Relaxed structures from a DFT study of the aqueous cleavage of the Ga-O bond of Ga(OH)2(H2O)-OSn(OH)3 (a cluster model of an oxide of In, Ga, Zn or Sn, such as IGZO or ITO) by HCl; 3 further explicit waters, its parts already together

They can include metastable forms and fragments. Learned potentials proposed many of the starting structures.

The reactants' complex (1 Cl, 1 Ga, 14 H, 10 O and 1 Sn atoms, singlet), relaxed in B3LYP-D4 in a continuum of water:
27
pbc="F F F"
O 0.324 3.281 -0.173
Sn -0.748 1.59 0.045
O -0.731 1.376 -2.194
O -2.56 2.459 -0.055
O 0.983 0.362 -0.175
Ga 1.273 -1.364 0.648
O -0.396 -2.091 1.072
O 2.951 -2.043 0.924
O 1.332 -0.412 2.485
Cl -1.442 -1.494 -2.891
O -0.545 1.33 2.058
O 1.142 -2.152 -1.297
O -1.861 -0.301 -0.04
H -1.331 1.999 -2.64
H -0.955 0.467 -2.548
H -2.471 3.425 -0.037
H -0.536 -2.129 2.03
H 3.295 -2.494 0.139
H 0.613 0.303 2.461
H 1.353 0.413 -1.071
H -1.37 -1.043 0.476
H 1.27 3.084 -0.263
H -1.393 1.139 2.488
H 1.265 -3.115 -1.349
H 0.305 -1.956 -1.799
H -1.937 -0.675 -0.955
H 2.172 0.042 2.66

The products' complex (1 Cl, 1 Ga, 14 H, 10 O and 1 Sn atoms, singlet), relaxed in B3LYP-D4 in a continuum of water:
27
pbc="F F F"
O -1.353 -0.976 -0.108
Sn -0.579 0.08 -1.882
O 0.221 1.269 -3.304
O -2.499 0.241 -2.487
O 1.34 -0.088 -0.912
Ga 0.516 0.722 2.438
O -0.887 1.814 1.88
O 0.075 -1.06 2.05
O 1.842 1.246 1.249
Cl 1.053 0.97 4.569
O -0.221 -1.699 -2.766
O 1.757 -2.362 0.366
O -0.876 1.878 -0.663
H -2.256 -0.71 0.132
H 1.19 1.231 -3.285
H -2.875 1.094 -2.219
H -1.748 1.547 2.237
H -0.371 -1.524 2.774
H 1.535 0.518 -0.115
H 1.522 -1.013 -0.561
H -0.266 2.598 -0.896
H -0.811 -1.018 0.756
H -0.597 -2.427 -2.247
H 1.293 -3.134 0.005
H 1.171 -2.022 1.089
H -0.908 1.83 0.37
H 2.733 0.991 1.532

An intermediate (1 Cl, 1 Ga, 14 H, 10 O and 1 Sn atoms, singlet), relaxed in B3LYP-D4 in a continuum of water:
27
pbc="F F F"
O -1.476 -0.263 0.495
Sn -0.238 1.555 0.259
O -1.405 1.891 -1.381
O 1.095 0.406 -1.05
O 0.899 0.561 1.808
Ga 1.672 -1.19 1.68
O 0.064 -1.89 -1.837
O 0.276 -2.184 0.956
O 2.905 -0.934 0.325
Cl 2.425 -1.861 3.628
O -1.34 2.486 1.668
O -2.392 -0.508 -2.022
O 1.038 3.111 0.146
H -0.921 -1.07 0.726
H -0.942 2.455 -2.021
H 0.669 -0.416 -1.456
H -0.867 -1.635 -2
H 0.033 -2.971 1.465
H 1.924 0.042 -0.611
H 0.542 0.792 2.682
H 1.756 2.931 -0.48
H -1.96 -0.489 -0.343
H -2.109 1.951 1.917
H -3.327 -0.531 -2.274
H -2.118 0.448 -2.01
H 0.088 -2.196 -0.903
H 3.71 -0.491 0.634
